Relaxed structures: Pnma LaYO3(001) on P42/nmc HfO2(100)

1 cell of LaYO3(001) on 3 of HfO2(100), with [100] along [011]; the film is strained by +4.5% and +2.3% in the plane and −2.8% along its normal. The learned potential PET-MAD placed the film on the substrate, for up to three pairs of terminations. DFT then relaxed up to 6 Å on each side of the interface, with the rest of the substrate held and the rest of the film rigid, and the same atoms of each slab alone.

The strained slab of Pnma LaYO3(001) alone (14 La, 42 O and 14 Y atoms), relaxed in r2SCAN+rVV10:
70
Lattice="3.5642 5.1523 0 -7.1284 5.1523 0 0 0 32" pbc="T T F"
O -2.849 9.395 6.719
O 0.314 7.083 6.754
O -0.311 1.835 7.315
La 1.94 5.06 7.324
La -1.894 7.36 7.35
Y -1.868 3.436 7.57
Y -5.426 6.024 7.57
O -3.275 5.256 7.826
O -0.129 4.717 8.506
O -4.784 8.086 8.482
O -2.082 2.641 9.504
O -6.117 5.524 9.49
O -1.534 7.799 9.529
La 0.261 2.637 10.118
Y 0.043 6.201 10.267
Y -3.531 8.778 10.284
La -3.726 4.614 10.468
O 1.635 4.648 10.959
O -1.539 5.109 11.433
O -4.02 6.885 11.416
O -3.35 2.491 12.012
O -5.861 4.268 12.05
O -0.172 2.026 12.397
La -1.941 7.221 13.002
Y -1.739 3.623 13.139
Y -5.305 6.199 13.143
La 2.023 5.178 13.279
O -3.312 5.219 13.884
O -4.752 8.134 14.234
O -0.133 4.766 14.264
O -1.912 2.183 14.865
O -6.53 5.556 14.901
O -1.531 7.796 15.246
La 0.242 2.602 15.853
Y 0.042 6.2 15.992
Y -3.522 8.777 15.99
La -3.723 4.646 16.131
O 1.61 4.603 16.734
O -1.564 5.06 17.116
O -4.075 6.844 17.086
O -3.35 2.491 17.713
O -5.861 4.268 17.75
O -0.172 2.026 18.098
La -1.941 7.221 18.702
Y -1.739 3.623 18.84
Y -5.305 6.199 18.844
La 2.023 5.178 18.98
O -3.312 5.219 19.585
O -4.752 8.134 19.935
O -0.133 4.766 19.965
O -1.912 2.183 20.566
O -6.53 5.556 20.602
O -1.542 7.769 20.998
La 0.268 2.659 21.525
Y 0.048 6.225 21.719
Y -3.495 8.79 21.708
La -3.739 4.631 21.888
O -1.376 4.615 22.477
O 1.644 4.642 22.453
O -4.504 6.908 22.5
O -3.365 2.564 23.467
O -5.797 4.31 23.503
O -0.204 2 24.209
Y -1.587 3.846 24.424
Y -5.161 6.417 24.435
La 2.002 5.077 24.643
O -3.148 5.448 24.648
La -1.825 7.373 24.701
O -0.213 5.366 25.223
O -4.168 8.191 25.273
